Relaxed structures from a DFT study of the reaction Y-O + HF → Y-F + H-O of one molecule with one Y-O bond in amorphous Y2O3

They can include metastable forms, forms that only their symmetry keeps from distorting, and reference structures, such as a clean host or a free molecule. Many lattices were held, and may come from another functional. Learned potentials proposed many of the starting structures, and made any amorphous part.

A cell of the film after the reaction (1 F, 1 H, 63 O and 42 Y atoms), relaxed in r2SCAN+rVV10:
107
Lattice="11.4549 0.092 0.0889 0.0923 11.5717 -0.1249 0.0897 -0.1228 11.455" pbc="T T T"
Y 5.257 9.04 0.085
O 0.691 0.869 0.265
O 4.098 1.685 0.265
O 7.094 5.281 0.44
Y 3.019 6.024 0.367
O 6.629 10.925 0.411
Y 11.16 8.228 0.507
O 9.607 6.498 0.6
O 9.242 0.531 0.718
O 10.171 3.538 0.938
O 6.934 2.233 1.008
O 7.269 8.318 1.015
O 3.929 10.598 1.128
O 0.992 6.512 1.368
Y 5.458 3.838 1.473
O 4.17 7.74 1.544
Y 8.459 10.149 1.497
Y 5.242 0.642 1.888
Y 8.816 2.187 2.173
O 3.66 4.967 2.183
H 1.35 6.933 2.214
Y 0.219 0.042 2.339
Y 10.926 5.169 2.342
Y 7.764 6.591 2.273
O 10.578 9.589 2.275
Y 3.294 9.462 2.847
O 0.898 2.24 3.005
O 4.406 2.342 3.089
O 6.451 4.925 3.161
F 1.88 7.678 3.316
O 9.749 6.7 3.412
Y 4.68 6.503 3.492
O 9.91 0.804 3.613
Y 2.6 3.654 3.625
O 1.704 10.702 3.552
O 4.957 10.936 3.635
O 7.215 1.769 3.725
O 8.021 9.977 3.717
O 9.501 3.802 3.786
O 6.607 7.482 3.98
O 0.72 5.105 4.088
Y 9.917 8.82 4.364
Y 7.349 3.745 4.749
O 3.959 8.379 4.657
Y 11.056 2.369 4.773
O 3.53 5.36 4.888
Y 5.967 9.342 4.869
Y 8.157 0.271 4.971
Y 4.603 1.275 5.031
Y 10.306 5.553 5.439
Y 1.897 6.798 5.475
O 0.352 8.644 5.535
O 2.907 2.747 5.614
Y 1.756 10.338 5.744
O 0.397 0.595 6.02
O 5.761 2.945 5.998
O 9.281 7.448 5.997
O 6.403 11.551 6.163
O 9.24 10.327 6.301
O 8.428 4.784 6.429
O 3.22 0.257 6.46
O 8.775 1.796 6.639
O 11.24 3.546 6.563
Y 4.053 4.37 6.835
O 0.179 6.261 6.941
O 6.079 8.769 7.074
Y 7.596 6.802 7.223
Y 1.735 1.898 7.319
O 2.881 6.269 7.338
O 2.94 9.235 7.407
Y 10.299 0.293 7.575
O 5.645 5.831 7.617
Y 10.639 8.29 7.611
Y 6.709 1.98 7.736
Y 7.597 10.225 7.837
Y 9.638 3.599 7.985
Y 4.303 10.982 8.037
Y 4.433 7.59 8.216
O 2.436 3.69 8.293
O 0.175 10.128 8.316
O 8.578 8.401 8.486
O 5.217 3.281 8.645
Y 1.25 5.551 8.825
O 6.151 0.222 9.005
O 11.214 1.66 9.035
O 8.981 11.436 9.141
O 2.843 0.898 9.172
O 8.305 5.73 9.164
Y 1.836 8.875 9.345
O 7.946 2.905 9.491
O 10.839 4.391 9.63
O 11.584 7.563 9.635
Y 6.219 5.019 9.661
O 2.894 6.992 9.906
O 6.044 7.461 9.931
O 3.944 9.768 9.877
Y 3.619 2.909 10.051
Y 8.281 7.591 10.496
Y 10.804 11.099 10.458
Y 7.499 0.853 10.715
Y 0.342 2.715 10.788
O 1.903 4.17 10.95
Y 9.04 4.536 10.957
O 4.666 4.55 11.065
O 9.616 9.286 11.121
Y 2.881 11.469 11.07
O 1.135 9.73 11.235

A cell of the film after the reaction (1 F, 1 H, 63 O and 42 Y atoms), relaxed in r2SCAN+rVV10:
107
Lattice="11.4605 0.2655 0.0945 0.2655 11.884 0.126 0.0944 0.126 11.3829" pbc="T T T"
O 10.146 8.011 0.405
O 10.318 11.263 0.391
O 7.189 8.724 0.54
Y 3.476 6.902 0.634
O 1.438 1.922 0.72
O 9.955 2.4 0.67
O 10.577 5.008 0.669
O 7.292 3.036 0.777
O 1.378 7.491 0.816
O 7.73 5.72 1.043
Y 2.851 0.295 1.134
Y 6.127 1.258 1.274
Y 3.08 3.548 1.347
O 4.704 5.088 1.294
Y 11.674 9.732 1.357
O 7.13 11.059 1.794
Y 0.41 5.851 1.94
O 1.406 11.083 1.932
Y 11.035 1.067 2.01
Y 9.006 3.959 1.963
Y 8.559 7.658 1.989
Y 5.467 9.337 2.065
O 4.138 1.803 2.178
O 4.091 7.634 2.622
O 1.493 4.173 2.697
Y 6.044 5.582 2.918
O 4.111 10.981 2.887
O 9.973 6.227 3.149
O 6.687 7.605 3.249
O 6.702 1.319 3.394
O 0.784 8.878 3.374
O 10.234 11.467 3.523
H 1.158 7.988 3.588
O 8.804 9.079 3.63
O 10.076 2.734 3.729
O 0.949 0.937 3.764
O 7.753 4.483 3.833
Y 8.013 11.254 3.815
F 1.524 6.571 3.921
Y 2.172 10.725 4.098
Y 4.539 1.161 4.29
Y 0.933 3.074 4.44
O 4.677 5.265 4.473
Y 3.564 7.138 4.676
Y 10.525 9.406 4.876
Y 7.639 2.566 4.982
O 6.361 10.365 5.039
Y 9.431 5.378 5.108
Y 10.547 0.854 5.168
O 2.895 2.556 5.217
Y 7.237 8.297 5.249
O 8.42 0.609 5.683
O 5.676 2.465 5.7
O 2.868 9.082 5.657
O 0.413 10.648 5.689
O 3.547 11.746 5.67
O 11.359 4.835 6.001
O 5.267 7.892 6.118
Y 4.245 4.003 6.174
O 8.794 9.649 6.35
O 0.309 1.8 6.419
O 8.358 6.71 6.498
O 11.275 8.067 6.46
O 8.777 3.741 6.567
O 2.897 5.86 6.57
Y 4.791 10.162 6.553
Y 2.31 1.179 7.006
Y 1.31 9.39 7.207
Y 0.855 6.026 7.26
Y 7.963 11.331 7.621
Y 10.739 3.472 7.804
O 5.236 5.058 7.864
Y 4.22 7.062 7.908
Y 9.442 8.304 7.941
O 5.835 11.767 7.891
Y 7.445 4.855 7.966
O 3.583 2.577 8.108
O 2.108 11.19 8.325
O 2.069 7.638 8.541
O 4.75 9.109 8.601
O 1.068 4.228 8.685
O 11.048 9.665 8.813
O 10.71 6.834 9.037
O 7.893 9.505 9.16
O 9.27 12.099 9.186
Y 5.258 1.531 9.283
O 6.863 3.175 9.28
Y 3.265 4.383 9.394
O 11.092 2.015 9.464
O 9.375 4.241 9.475
O 7.419 6.393 9.579
Y 11.424 11.687 9.735
Y 3.451 10.263 9.941
O 4.596 6.402 10.105
Y 0.568 7.894 10.125
Y 6.278 8.254 10.105
Y 8.67 2.187 10.277
Y 9.357 6.13 10.623
O 6.944 0.725 10.676
O 1.404 9.946 10.739
O 4.474 3.202 10.788
Y 0.311 3.332 10.807
O 4.282 12.05 10.792
Y 6.205 4.69 10.992
Y 8.346 10.743 11.134
O 2.125 4.956 11.265
O 4.53 8.996 11.485

A cell of the film with the gas or its products, at a minimum along the reaction's path (1 F, 1 H, 63 O and 42 Y atoms), relaxed in r2SCAN+rVV10:
107
Lattice="11.4549 0.092 0.0889 0.0923 11.5717 -0.1249 0.0897 -0.1228 11.455" pbc="T T T"
Y 5.278 9.076 0.155
O 0.638 0.839 0.274
O 3.987 1.615 0.335
O 7.207 5.126 0.437
Y 2.994 5.983 0.395
Y 11.166 8.24 0.472
O 6.578 10.914 0.515
O 9.69 6.523 0.608
O 9.2 0.568 0.701
O 6.857 2.162 1.026
O 10.28 3.623 0.994
O 7.304 8.288 1.026
O 3.796 10.427 1.248
Y 5.433 3.76 1.536
O 1.218 6.987 1.541
O 4.239 7.578 1.5
Y 8.461 10.159 1.532
Y 5.119 0.567 1.952
Y 7.846 6.493 2.115
Y 8.773 2.276 2.177
O 3.606 4.901 2.231
Y 0.176 0.058 2.333
Y 11.164 5.41 2.294
Y 2.611 8.89 2.331
O 10.536 9.573 2.296
O 0.925 2.123 3.134
O 4.406 2.35 3.137
O 6.489 4.947 3.075
O 9.756 6.667 3.386
O 1.665 10.526 3.364
O 9.831 0.784 3.541
Y 4.655 6.376 3.49
Y 2.582 3.593 3.718
O 7.931 9.966 3.739
O 5.025 11.092 3.742
O 7.232 1.866 3.789
O 6.601 7.603 3.781
O 9.514 3.796 3.871
O 0.803 5.197 4.087
O 3.417 8.215 4.301
Y 9.881 8.787 4.388
H 6.809 7.013 4.538
Y 10.968 2.267 4.803
Y 7.362 3.856 4.823
Y 5.875 9.489 4.79
Y 8.139 0.276 4.948
O 3.538 5.297 4.939
Y 4.683 1.337 5.097
Y 10.35 5.479 5.431
F 6.295 5.809 5.536
Y 1.958 6.75 5.545
O 0.393 8.592 5.459
Y 1.938 10.249 5.508
O 3.017 2.747 5.697
O 0.46 0.466 5.971
O 9.26 7.332 5.962
O 5.879 2.925 6.115
O 9.239 10.229 6.25
O 6.45 11.482 6.185
O 3.26 0.217 6.44
O 11.398 3.439 6.547
O 8.909 1.684 6.6
O 8.589 4.654 6.574
Y 4.168 4.369 6.914
O 0.228 6.2 6.949
O 6.077 8.621 6.879
Y 1.757 1.867 7.278
Y 7.598 6.616 7.288
O 2.957 6.248 7.377
O 2.986 9.186 7.376
Y 10.354 0.108 7.515
Y 10.668 8.206 7.573
Y 6.817 1.828 7.758
Y 7.539 10.073 7.829
Y 9.795 3.379 7.992
O 5.639 5.742 8.059
Y 4.236 10.998 8.107
O 2.489 3.656 8.331
Y 4.508 7.588 8.327
O 8.656 8.325 8.405
O 11.586 10.121 8.482
O 5.25 3.01 8.722
Y 1.311 5.52 8.832
O 6.128 0.097 9.029
O 11.159 1.595 9.021
O 8.931 11.41 9.073
O 2.756 0.864 9.216
O 8.276 5.757 9.274
Y 1.84 8.85 9.33
O 7.999 2.859 9.499
O 10.928 4.343 9.586
O 0.155 7.413 9.551
Y 6.373 4.619 9.754
O 6.2 8.035 9.809
O 2.933 6.987 9.948
O 3.859 9.779 9.926
Y 3.595 2.843 10.096
Y 8.271 7.681 10.436
Y 10.755 11.114 10.43
Y 7.46 0.781 10.753
Y 0.353 2.666 10.81
Y 9.219 4.621 10.932
O 1.868 4.162 11.031
O 4.689 4.478 11.1
O 9.599 9.339 11.117
Y 2.827 11.397 11.135
O 1.164 9.7 11.285

A cell of the film after the reaction (1 F, 1 H, 63 O and 42 Y atoms), relaxed in r2SCAN+rVV10:
107
Lattice="11.4549 0.092 0.0889 0.0923 11.5717 -0.1249 0.0897 -0.1228 11.455" pbc="T T T"
O 0.733 0.806 0.242
Y 5.309 8.969 0.245
O 4.021 1.529 0.261
Y 11.181 8.199 0.42
O 6.616 10.875 0.444
O 7.206 5.153 0.472
Y 2.983 5.926 0.467
O 9.674 6.512 0.594
O 9.257 0.599 0.651
O 10.271 3.607 1.011
O 7.37 8.299 0.996
O 6.854 2.124 1.064
O 3.805 10.392 1.288
Y 8.554 10.17 1.438
O 1.189 6.941 1.545
Y 5.454 3.766 1.574
O 4.173 7.553 1.556
Y 5.186 0.53 1.896
Y 7.846 6.546 2.146
Y 8.786 2.269 2.192
O 10.687 9.575 2.194
Y 0.218 0.092 2.328
O 3.642 4.882 2.322
Y 11.159 5.365 2.311
Y 2.506 8.847 2.296
O 4.389 2.283 3.109
O 6.498 5.01 3.073
O 0.876 2.141 3.198
O 9.769 6.667 3.373
O 1.671 10.521 3.385
O 9.796 0.731 3.515
Y 4.739 6.392 3.579
H 7.044 8.699 3.556
O 8.19 9.764 3.568
O 6.348 7.978 3.706
O 5.743 11.169 3.719
O 7.277 1.967 3.827
Y 2.587 3.565 3.794
O 9.554 3.833 3.857
O 0.832 5.217 4.104
O 3.362 8.263 4.344
Y 9.98 8.753 4.307
Y 7.942 0.103 4.797
Y 10.854 2.23 4.842
Y 7.391 3.923 4.821
O 3.542 5.277 4.998
Y 5.164 9.531 5.008
Y 4.841 1.364 5.054
Y 10.39 5.496 5.429
F 6.303 5.912 5.457
O 0.398 8.529 5.465
Y 1.816 10.23 5.547
Y 1.968 6.752 5.618
O 3.072 2.58 5.784
O 3.805 11.181 5.841
O 9.287 7.343 5.947
O 0.519 0.498 6.027
O 5.89 3.019 6.11
O 9.213 10.264 6.192
O 6.424 0.118 6.426
O 8.949 1.736 6.564
O 11.406 3.453 6.553
O 8.611 4.684 6.56
Y 4.179 4.36 6.958
O 0.218 6.197 6.982
O 5.77 8.965 7.122
Y 7.603 6.594 7.199
Y 1.625 1.988 7.364
O 2.949 6.233 7.448
O 2.856 9.122 7.368
Y 10.304 0.146 7.474
Y 10.602 8.208 7.569
Y 6.836 1.926 7.761
Y 7.551 10.197 7.77
Y 9.775 3.43 8.01
O 5.643 5.793 7.961
Y 4.329 10.888 8.004
O 2.478 3.674 8.393
O 8.504 8.344 8.369
O 11.548 10.122 8.431
Y 4.46 7.56 8.464
O 5.283 3.143 8.746
Y 1.283 5.529 8.88
O 2.832 0.796 9.047
O 11.197 1.609 9.001
O 6.123 0.162 9.056
O 8.949 11.444 9.054
O 8.329 5.733 9.225
Y 1.795 8.82 9.284
O 8.035 2.892 9.541
O 10.937 4.329 9.624
O 11.536 7.514 9.601
Y 6.311 4.841 9.798
O 3.958 9.658 9.862
O 2.815 6.938 10.019
Y 3.64 2.806 10.094
O 6.072 7.499 10.078
Y 8.282 7.632 10.414
Y 10.796 11.115 10.392
Y 7.475 0.811 10.729
Y 0.347 2.652 10.856
Y 9.18 4.574 10.944
O 9.636 9.323 11.038
O 1.883 4.087 11.108
Y 2.905 11.316 11.056
O 4.675 4.443 11.158
O 1.218 9.664 11.237

A cell of the film with the gas or its products, at a minimum along the reaction's path (1 F, 1 H, 63 O and 42 Y atoms), relaxed in r2SCAN+rVV10:
107
Lattice="11.4473 -0.6291 -0.2426 -0.6372 11.466 -0.0217 -0.2428 -0.0227 11.6724" pbc="T T T"
O 9.29 6.219 -0.186
O 6.596 1.197 -0.117
O 9.163 3.237 -0.002
Y 2.114 6.43 0
O 3.521 0.381 0.214
O 9.703 -0.087 0.374
O 2.62 3.899 0.452
O 5.019 9.781 0.465
Y 4.712 4.477 0.609
Y 1.308 10.166 0.837
O 7.876 8.88 0.996
Y 0.28 4.082 1.078
O 3.961 6.65 1.12
Y 8.305 4.925 1.191
Y 5.938 7.649 1.153
O 10.761 8.58 1.303
Y 8.77 1.649 1.487
Y 2.625 1.922 1.641
H 7.361 9.463 1.599
Y 5.374 0.223 1.679
O 0.91 6.092 1.714
F 7.597 -0.352 1.776
O 6.316 5.479 1.869
O 4.732 2.746 2.039
Y 9.472 10.147 2.236
O 10.371 2.934 2.412
O 0.833 0.245 2.492
O 1.833 8.852 2.638
Y -0.14 7.553 2.91
O 7.751 3.08 3.006
O 1.603 3.263 2.988
O 9.248 5.956 2.964
O 3.497 0.264 3.072
O 5.477 8.307 3.145
Y 3.456 7.466 3.24
O 9.503 0.567 3.395
Y 5.783 4.082 3.651
O 6.171 0.157 3.796
Y 0.091 1.982 3.881
O 8.243 9.248 3.978
Y 1.196 10.483 4.138
Y 9.85 4.145 4.195
O 3.934 5.466 4.155
Y 7.798 1.394 4.648
O -0.392 9.03 4.628
O 0.457 6.161 4.657
Y 8.157 7.124 4.682
Y 6.071 9.656 4.795
Y 2.013 4.465 4.871
Y 4.419 0.847 4.988
O 6.661 5.527 5.045
O 3.771 8.287 5.269
O 0.459 0.461 5.361
O 5.818 2.611 5.461
O 0.048 3.508 5.478
Y 9.592 10.101 5.721
O 2.893 2.383 5.824
O 8.805 2.883 5.824
O 9.299 5.526 5.843
O 2.229 11.007 5.982
O 8.314 -0.293 6.108
Y 4.873 6.495 6.072
O 6.602 8.03 6.279
Y -0.309 7.389 6.372
O 9.371 8.091 6.429
O 4.905 10.89 6.367
O 2.997 5.092 6.784
Y 7.601 4.484 6.862
Y 3.338 9.47 7.063
Y 1.596 0.984 7.233
Y 10.559 3.087 7.223
Y 4.33 3.17 7.296
O 5.551 4.903 7.537
O 1.394 8.227 7.517
Y 7.041 0.154 7.866
O 0.053 5.645 7.944
O -0.607 11.049 7.996
Y 8.051 8.072 8.086
Y 2.191 6.297 8.296
O 4.105 7.57 8.256
O 5.865 1.918 8.531
O 8.851 3.607 8.57
O 7.706 6.065 8.615
O 0.207 2.302 8.653
O 3.042 2.134 8.83
O 2.548 10.529 8.971
Y 0.483 9.512 9.127
O 10.186 7.476 9.181
O 5.248 10.548 9.375
O 8.423 0.742 9.507
Y 5.581 5.933 9.451
Y 9.83 5.347 9.593
O 8.198 9.531 9.7
Y 4.359 0.725 9.932
Y 10.573 0.189 10.003
O 3.261 5.36 10.027
Y 7.425 2.653 10.081
Y 1.607 3.348 10.077
Y 3.979 8.93 10.242
O 5.76 7.697 10.63
O 0.296 5.113 10.686
O 6.157 4.357 10.887
O 1.808 8.483 10.911
O -0.364 10.491 10.9
Y 6.812 10.622 11.044
Y 9.391 8.319 11.119
O 0.494 2.153 11.546

A cell of the film after the reaction (1 F, 1 H, 63 O and 42 Y atoms), relaxed in r2SCAN+rVV10:
107
Lattice="11.4473 -0.6291 -0.2426 -0.6372 11.466 -0.0217 -0.2428 -0.0227 11.6724" pbc="T T T"
O 9.484 6.145 -0.174
O 6.733 1.21 -0.003
O 9.168 3.213 -0.01
Y 2.125 6.459 0.011
O 3.539 0.435 0.201
O 9.666 -0.145 0.343
O 2.633 3.914 0.449
O 4.978 9.814 0.439
Y 4.72 4.552 0.617
Y 1.294 10.219 0.868
Y 0.268 4.109 1.078
Y 8.259 4.935 1.115
O 3.964 6.698 1.136
Y 5.897 7.819 1.227
O 8.1 8.37 1.151
O 10.774 8.611 1.323
Y 8.715 1.631 1.462
Y 2.658 1.966 1.649
Y 5.401 0.216 1.675
O 0.963 6.1 1.749
H 8.562 7.666 1.656
F 7.005 10.851 1.719
O 6.308 5.546 1.893
O 4.74 2.796 2.039
Y 9.297 10.113 2.212
O 10.35 2.935 2.393
O 0.823 0.254 2.482
O 1.824 8.871 2.635
O 9.214 6.028 2.916
Y -0.128 7.57 2.909
O 7.748 3.107 2.987
O 1.582 3.269 2.983
O 3.508 0.269 3.051
O 5.373 8.332 3.242
Y 3.383 7.425 3.266
O 9.447 0.562 3.357
Y 5.785 4.116 3.642
O 6.201 0.196 3.762
Y 0.053 1.963 3.824
O 8.242 9.24 4.032
Y 1.166 10.497 4.127
Y 9.848 4.172 4.16
O 3.925 5.429 4.167
Y 7.798 1.438 4.643
O 0.431 6.148 4.646
Y 8.143 7.121 4.713
O -0.371 9.013 4.66
Y 6.121 9.699 4.785
Y 1.998 4.442 4.879
Y 4.417 0.857 4.968
O 6.649 5.538 5.073
O 0.438 0.479 5.35
O 3.601 8.175 5.321
O 0.028 3.488 5.449
O 5.826 2.611 5.48
Y 9.594 10.107 5.739
O 2.901 2.387 5.814
O 8.804 2.92 5.806
O 9.297 5.538 5.832
O 2.22 11.021 5.966
O 8.317 -0.257 6.108
Y 4.852 6.497 6.085
O 6.574 8.057 6.293
O 4.897 10.88 6.332
Y -0.304 7.394 6.374
O 9.361 8.094 6.439
O 2.989 5.078 6.806
Y 7.601 4.496 6.869
Y 3.315 9.458 7.032
Y 1.587 1.001 7.209
Y 10.56 3.074 7.195
Y 4.33 3.188 7.294
O 1.393 8.213 7.542
O 5.555 4.918 7.574
Y 7.005 0.189 7.841
O 0.061 5.623 7.928
O -0.613 11.057 7.99
Y 8.049 8.081 8.096
Y 2.196 6.292 8.321
O 4.111 7.581 8.277
O 5.845 1.936 8.567
O 0.201 2.303 8.649
O 8.856 3.594 8.56
O 7.727 6.075 8.632
O 3.025 2.139 8.809
O 2.546 10.543 8.946
O 10.223 7.464 9.132
Y 0.499 9.525 9.118
O 5.242 10.575 9.368
O 8.403 0.716 9.485
Y 5.607 5.967 9.485
Y 9.883 5.336 9.55
O 8.222 9.487 9.753
Y 4.314 0.723 9.905
Y 10.57 0.183 9.998
Y 7.447 2.656 10.082
Y 1.603 3.344 10.086
O 3.318 5.393 10.06
Y 3.971 8.93 10.214
O 0.345 5.131 10.667
O 5.78 7.749 10.666
O 6.237 4.4 10.944
O 1.81 8.498 10.896
O -0.342 10.505 10.891
Y 6.808 10.613 11.019
Y 9.486 8.273 11.094
O 0.467 2.174 11.542

A cell of the film with the gas or its products, at a minimum along the reaction's path (1 F, 1 H, 63 O and 42 Y atoms), relaxed in r2SCAN+rVV10:
107
Lattice="11.4549 0.092 0.0889 0.0923 11.5717 -0.1249 0.0897 -0.1228 11.455" pbc="T T T"
O 1.18 9.706 -0.063
Y 5.276 9.049 0.146
O 0.658 0.792 0.213
O 4.12 1.603 0.386
O 7.054 5.574 0.361
Y 2.894 5.931 0.407
Y 11.127 8.123 0.461
O 9.636 6.426 0.621
O 6.608 11.036 0.61
O 9.271 0.508 0.723
O 7.338 2.718 0.709
O 10.251 3.59 0.965
O 7.278 8.368 1.021
O 3.818 10.388 1.266
O 4.126 7.588 1.398
O 1.147 6.874 1.523
Y 8.49 10.154 1.527
Y 5.449 3.694 1.567
Y 5.053 0.427 2.099
Y 8.927 2.23 2.165
O 3.617 4.86 2.201
Y 2.456 8.872 2.205
Y 0.191 0.053 2.296
Y 11.03 5.33 2.256
Y 7.737 6.609 2.271
O 10.582 9.523 2.279
O 0.93 2.122 3.055
O 6.471 4.913 3.131
O 4.45 2.302 3.174
O 1.688 10.55 3.301
Y 4.577 6.482 3.39
O 9.718 6.674 3.418
O 9.912 0.739 3.588
O 7.269 1.784 3.632
Y 2.586 3.567 3.653
O 8.014 9.918 3.746
O 9.582 3.772 3.818
O 6.405 7.534 3.849
O 5.032 11.023 3.883
O 0.776 5.16 4.054
O 3.155 8.153 4.203
Y 9.932 8.786 4.39
Y 7.425 3.742 4.713
Y 11.062 2.256 4.825
Y 6.05 9.395 4.804
Y 8.203 0.259 4.94
O 3.561 5.32 4.878
Y 4.674 1.306 5.224
Y 10.318 5.496 5.392
Y 1.984 10.169 5.427
Y 1.861 6.702 5.45
O 0.383 8.559 5.491
O 2.964 2.737 5.634
O 0.492 0.452 5.96
O 9.276 7.381 5.99
O 5.942 3.047 6.086
O 6.578 11.533 6.215
O 9.289 10.24 6.287
O 3.185 0.098 6.383
O 8.523 4.705 6.445
O 8.955 1.716 6.532
O 11.436 3.476 6.54
Y 4.081 4.414 6.766
O 0.145 6.167 6.969
O 6.121 8.692 6.959
Y 1.817 1.817 7.305
O 2.865 6.252 7.301
Y 7.643 6.651 7.278
O 3.001 9.183 7.394
Y 10.426 0.146 7.537
F 4.571 1.645 7.592
Y 10.673 8.208 7.607
Y 6.944 1.861 7.723
O 5.611 5.829 7.653
Y 7.638 10.112 7.859
Y 9.816 3.488 7.979
Y 4.447 7.632 8.14
Y 4.288 11.048 8.092
O 2.618 3.643 8.333
H 4.997 2.802 8.35
O 0.182 10.012 8.447
O 8.637 8.264 8.509
Y 1.277 5.469 8.798
O 11.287 1.673 8.899
O 5.528 3.295 9.008
O 6.245 0.099 9.067
O 9.041 11.371 9.12
O 8.142 5.605 9.238
O 2.761 0.834 9.299
O 8.262 2.626 9.399
Y 1.896 8.805 9.373
O 0.218 7.383 9.566
O 10.801 4.382 9.67
Y 5.998 5.358 9.862
O 3.011 6.874 9.882
O 6.066 7.622 9.896
O 3.943 9.768 9.922
Y 3.597 2.838 10.196
Y 10.787 10.998 10.458
Y 8.299 7.485 10.554
Y 7.554 0.841 10.745
Y 0.268 2.656 10.752
O 1.859 4.061 10.992
Y 8.826 4.293 10.984
O 9.598 9.252 11.123
Y 2.868 11.389 11.147
O 4.617 4.448 11.214

A cell of the film after the reaction (1 F, 1 H, 63 O and 42 Y atoms), relaxed in r2SCAN+rVV10:
107
Lattice="11.4549 0.092 0.0889 0.0923 11.5717 -0.1249 0.0897 -0.1228 11.455" pbc="T T T"
O 1.181 9.716 -0.034
Y 5.265 9.091 0.141
O 0.632 0.8 0.235
O 4.198 1.629 0.321
O 7.018 5.584 0.381
Y 2.863 5.903 0.384
Y 11.134 8.132 0.479
O 9.622 6.436 0.622
O 6.611 11.034 0.612
O 9.26 0.499 0.723
O 7.352 2.727 0.691
O 10.274 3.602 0.955
O 7.274 8.381 1.021
O 3.816 10.422 1.282
O 4.122 7.59 1.374
Y 5.43 3.691 1.515
O 1.137 6.86 1.53
Y 8.492 10.155 1.541
Y 5.074 0.448 2.1
Y 8.935 2.23 2.142
O 3.597 4.852 2.178
Y 2.475 8.88 2.206
Y 0.176 0.027 2.305
Y 11.01 5.334 2.269
Y 7.72 6.618 2.273
O 10.57 9.511 2.3
O 0.917 2.102 3.058
O 6.452 4.902 3.117
O 4.423 2.297 3.155
O 1.681 10.54 3.319
Y 4.568 6.462 3.368
O 9.697 6.667 3.431
O 9.89 0.722 3.59
O 7.258 1.775 3.598
Y 2.57 3.564 3.64
O 9.571 3.763 3.812
O 6.386 7.527 3.829
O 7.991 9.908 3.751
O 5.016 11.03 3.874
O 0.765 5.147 4.057
O 3.172 8.15 4.206
Y 9.914 8.78 4.414
Y 7.414 3.734 4.686
Y 11.043 2.238 4.815
Y 6.019 9.379 4.784
Y 8.165 0.257 4.935
O 3.562 5.305 4.869
Y 4.627 1.303 5.21
Y 10.31 5.479 5.405
Y 1.86 6.689 5.437
Y 1.976 10.179 5.446
O 0.384 8.563 5.505
O 2.937 2.734 5.618
O 0.473 0.443 5.963
O 5.905 3.025 6.035
O 9.289 7.363 6.009
O 6.513 11.541 6.215
O 9.253 10.239 6.278
O 3.167 0.141 6.411
O 8.505 4.686 6.447
O 8.915 1.694 6.537
O 11.417 3.454 6.538
Y 4.108 4.381 6.757
O 6.155 8.647 6.912
O 0.154 6.15 6.967
Y 1.783 1.841 7.294
O 2.87 6.269 7.282
Y 7.642 6.632 7.296
O 3.015 9.223 7.404
Y 10.4 0.123 7.532
Y 10.698 8.188 7.62
Y 6.826 1.845 7.679
O 5.601 5.816 7.679
F 4.526 1.784 7.756
Y 7.615 10.089 7.861
Y 9.796 3.445 7.975
Y 4.445 7.649 8.075
Y 4.254 11.106 8.122
O 2.633 3.67 8.288
O 8.664 8.264 8.504
O 0.187 10.004 8.453
Y 1.3 5.457 8.791
O 11.248 1.663 8.897
O 6.223 0.083 9.068
O 9.025 11.352 9.125
O 5.873 3.326 9.184
O 2.689 0.862 9.32
O 8.095 5.63 9.278
O 8.232 2.627 9.412
Y 1.923 8.82 9.402
H 6.84 3.211 9.501
O 0.269 7.37 9.59
O 10.782 4.373 9.653
Y 5.923 5.523 9.938
O 3.116 6.896 9.874
O 6.105 7.765 9.855
Y 3.79 2.795 9.993
O 3.912 9.843 9.952
Y 10.792 11.016 10.455
Y 8.31 7.534 10.552
Y 7.547 0.814 10.746
Y 0.318 2.668 10.731
O 1.9 4.066 10.873
Y 8.838 4.338 10.996
O 9.615 9.264 11.133
O 4.584 4.446 11.182
Y 2.86 11.452 11.179
